Relaxed structures: R-3c Ga2O3(0001) on Fm-3m Xe(111)

3 cells of Ga2O3(0001) on 4 of Xe(111), with [01-10] along [10-1]; the film is strained by +0.2% and +0.2% in the plane and −0.1% along its normal. The learned potential PET-MAD placed the film on the substrate, for up to three pairs of terminations. DFT then relaxed up to 6 Å on each side of the interface, with the rest of the substrate held and the rest of the film rigid, and the same atoms of each slab alone.

The interface (48 Ga, 72 O and 24 Xe atoms), relaxed in r2SCAN+rVV10:
144
Lattice="8.6563 0 0 -4.3282 7.4966 0 0 0 50.4" pbc="T T F"
Xe 2.156 1.24 6.605
Xe 6.484 1.24 6.605
Xe -0.009 4.989 6.605
Xe 4.32 4.989 6.605
Xe -0.012 2.498 10.218
Xe 4.316 2.498 10.218
Xe -2.176 6.246 10.218
Xe 2.152 6.246 10.218
Xe 0 0 13.828
Xe 4.328 0 13.828
Xe -2.164 3.748 13.828
Xe 2.164 3.748 13.828
Xe 2.164 1.249 17.362
Xe 6.492 1.249 17.362
Xe 0 4.998 17.362
Xe 4.328 4.998 17.362
Xe -0.093 2.457 21.017
Xe 4.226 2.472 21.027
Xe -2.245 6.207 20.98
Xe 2.064 6.217 20.987
Xe 6.376 3.751 24.649
Xe 4.174 7.397 24.609
Xe 2.078 3.656 24.663
Xe -0.133 7.423 24.661
Ga -1.81 4.707 27.838
Ga 2.522 2.218 27.859
Ga 2.527 7.207 27.875
O 2.582 0.446 27.969
O 5.293 0.547 27.979
O -0.305 0.656 27.996
O 6.918 2.94 28.001
O 0.955 3.042 27.99
O 4.029 3.152 27.97
O 2.584 5.435 27.968
O 5.287 5.547 27.972
O -0.306 5.646 27.967
Ga 5.408 2.214 28.865
Ga 1.077 4.713 28.859
Ga -3.245 7.211 28.862
Ga -0.362 2.212 29.231
Ga 3.967 4.711 29.213
Ga -0.363 7.21 29.207
O 1.08 1.258 30.216
O 4.072 1.436 30.203
O 6.744 1.443 30.218
O 5.404 3.761 30.208
O -0.253 3.937 30.214
O 2.422 3.941 30.202
O 1.078 6.26 30.201
O -1.908 6.441 30.201
O 4.072 6.431 30.208
Ga 2.527 2.214 31.069
Ga -1.805 4.713 31.066
Ga 2.523 7.208 31.071
Ga 5.411 2.214 31.628
Ga 1.078 4.709 31.624
Ga -3.246 7.213 31.627
O 5.539 0.48 32.456
O 8.171 0.467 32.457
O 2.522 0.694 32.454
O 1.214 2.977 32.456
O 3.842 2.966 32.455
O -1.807 3.193 32.455
O -3.116 5.478 32.452
O -0.487 5.467 32.454
O 2.518 5.688 32.45
Ga -0.361 2.212 33.271
Ga 3.967 4.71 33.271
Ga -0.361 7.209 33.271
Ga 2.525 2.212 33.861
Ga -1.803 4.711 33.861
Ga 2.525 7.21 33.861
O 3.966 1.23 34.683
O 0.954 1.454 34.683
O 6.982 1.453 34.683
O -0.362 3.729 34.683
O 2.654 3.952 34.683
O 5.283 3.953 34.683
O 3.966 6.228 34.683
O -1.675 6.451 34.683
O 0.954 6.452 34.683
Ga 5.409 2.212 35.504
Ga 1.081 4.711 35.504
Ga -3.247 7.21 35.504
Ga -0.361 2.212 36.096
Ga 3.967 4.711 36.096
Ga -0.361 7.21 36.096
O -0.234 0.471 36.916
O 2.395 0.471 36.918
O 5.41 0.695 36.916
O 4.095 2.97 36.916
O 6.723 2.97 36.918
O 1.082 3.194 36.916
O -0.234 5.469 36.916
O 2.395 5.469 36.918
O -3.246 5.693 36.916
Ga 2.525 2.212 37.74
Ga -1.804 4.71 37.74
Ga 2.525 7.209 37.74
Ga 5.411 2.212 38.33
Ga 1.082 4.711 38.33
Ga -3.246 7.21 38.33
O 6.852 1.23 39.153
O 1.211 1.453 39.152
O 3.84 1.454 39.153
O 2.524 3.729 39.153
O -0.488 3.953 39.153
O 5.539 3.952 39.152
O -1.804 6.228 39.153
O 1.211 6.451 39.152
O 3.84 6.452 39.153
Ga -0.362 2.212 39.981
Ga 3.966 4.711 39.981
Ga -0.362 7.209 39.981
Ga 2.525 2.211 40.545
Ga -1.804 4.71 40.545
Ga 2.525 7.209 40.545
O 2.627 0.481 41.399
O 5.304 0.49 41.401
O -0.356 0.667 41.4
O -1.701 2.98 41.399
O 0.976 2.989 41.401
O 3.972 3.166 41.4
O 2.627 5.479 41.399
O 5.304 5.488 41.401
O -0.356 5.665 41.4
Ga 5.411 2.212 42.395
Ga 1.083 4.711 42.395
Ga -3.245 7.21 42.395
Ga -0.359 2.212 42.75
Ga 3.969 4.71 42.75
Ga -0.359 7.209 42.75
O 1.025 1.273 43.634
O 4.089 1.381 43.633
O 6.792 1.483 43.634
O 5.354 3.772 43.634
O -0.239 3.88 43.633
O 2.464 3.982 43.634
O 1.025 6.271 43.634
O 4.089 6.379 43.633
O -1.864 6.481 43.634
Ga 2.526 2.213 43.762
Ga -1.803 4.712 43.762
Ga 2.526 7.211 43.762

The strained slab of R-3c Ga2O3(0001) alone (48 Ga and 72 O atoms), relaxed in r2SCAN+rVV10:
120
Lattice="8.6563 0 0 -4.3282 7.4966 0 0 0 30.24" pbc="T T F"
Ga 2.524 2.211 7.207
Ga -1.804 4.709 7.207
Ga 2.524 7.208 7.207
O 2.586 0.44 7.294
O 5.288 0.544 7.294
O -0.301 0.65 7.294
O 6.914 2.939 7.294
O 0.96 3.043 7.294
O 4.027 3.149 7.294
O 2.586 5.438 7.294
O 5.288 5.542 7.294
O -0.301 5.648 7.294
Ga 5.41 2.211 8.174
Ga 1.081 4.71 8.174
Ga -3.247 7.208 8.173
Ga -0.361 2.211 8.529
Ga 3.967 4.71 8.529
Ga -0.361 7.208 8.529
O 1.079 1.259 9.523
O 4.071 1.435 9.523
O 6.751 1.44 9.523
O 5.407 3.758 9.523
O -0.257 3.934 9.524
O 2.423 3.938 9.523
O 1.079 6.257 9.523
O -1.905 6.438 9.523
O 4.071 6.433 9.523
Ga 2.524 2.211 10.389
Ga -1.804 4.71 10.389
Ga 2.524 7.209 10.389
Ga 5.41 2.212 10.938
Ga 1.082 4.71 10.938
Ga -3.247 7.209 10.938
O 5.54 0.479 11.772
O 8.172 0.467 11.772
O 2.518 0.692 11.772
O 1.212 2.978 11.772
O 3.844 2.966 11.772
O -1.81 3.191 11.772
O -3.116 5.477 11.772
O -0.484 5.465 11.772
O 2.518 5.689 11.772
Ga -0.361 2.212 12.588
Ga 3.967 4.71 12.588
Ga -0.361 7.209 12.588
Ga 2.525 2.212 13.178
Ga -1.803 4.711 13.178
Ga 2.525 7.21 13.178
O 3.966 1.23 14.001
O 0.954 1.454 14.001
O 6.982 1.453 14.001
O -0.362 3.729 14.001
O 2.653 3.952 14.001
O 5.282 3.953 14.001
O 3.966 6.228 14.001
O -1.675 6.451 14.001
O 0.954 6.452 14.001
Ga 5.409 2.212 14.821
Ga 1.081 4.711 14.821
Ga -3.248 7.21 14.821
Ga -0.361 2.212 15.414
Ga 3.967 4.711 15.414
Ga -0.361 7.21 15.414
O -0.234 0.471 16.234
O 2.395 0.471 16.235
O 5.41 0.695 16.234
O 4.094 2.97 16.234
O 6.723 2.97 16.235
O 1.082 3.194 16.234
O -0.234 5.469 16.234
O 2.395 5.469 16.235
O -3.246 5.693 16.234
Ga 2.525 2.212 17.057
Ga -1.804 4.71 17.057
Ga 2.525 7.209 17.057
Ga 5.41 2.212 17.647
Ga 1.082 4.711 17.647
Ga -3.246 7.21 17.647
O 6.852 1.23 18.47
O 1.211 1.453 18.47
O 3.84 1.454 18.47
O 2.523 3.729 18.47
O -0.489 3.953 18.47
O 5.539 3.952 18.47
O -1.805 6.228 18.47
O 1.211 6.451 18.47
O 3.84 6.452 18.47
Ga -0.362 2.212 19.299
Ga 3.966 4.711 19.299
Ga -0.362 7.209 19.299
Ga 2.524 2.211 19.863
Ga -1.804 4.71 19.863
Ga 2.524 7.209 19.863
O 2.627 0.481 20.716
O 5.304 0.49 20.718
O -0.356 0.667 20.717
O -1.701 2.98 20.716
O 0.976 2.989 20.718
O 3.972 3.166 20.717
O 2.627 5.479 20.716
O 5.304 5.488 20.718
O -0.356 5.665 20.717
Ga 5.411 2.212 21.713
Ga 1.083 4.711 21.713
Ga -3.246 7.21 21.713
Ga -0.359 2.212 22.068
Ga 3.969 4.71 22.068
Ga -0.359 7.209 22.068
O 1.025 1.273 22.951
O 4.089 1.381 22.951
O 6.792 1.483 22.952
O 5.353 3.772 22.951
O -0.239 3.88 22.951
O 2.463 3.982 22.952
O 1.025 6.271 22.951
O 4.089 6.379 22.951
O -1.865 6.481 22.952
Ga 2.526 2.213 23.079
Ga -1.803 4.712 23.079
Ga 2.526 7.211 23.079
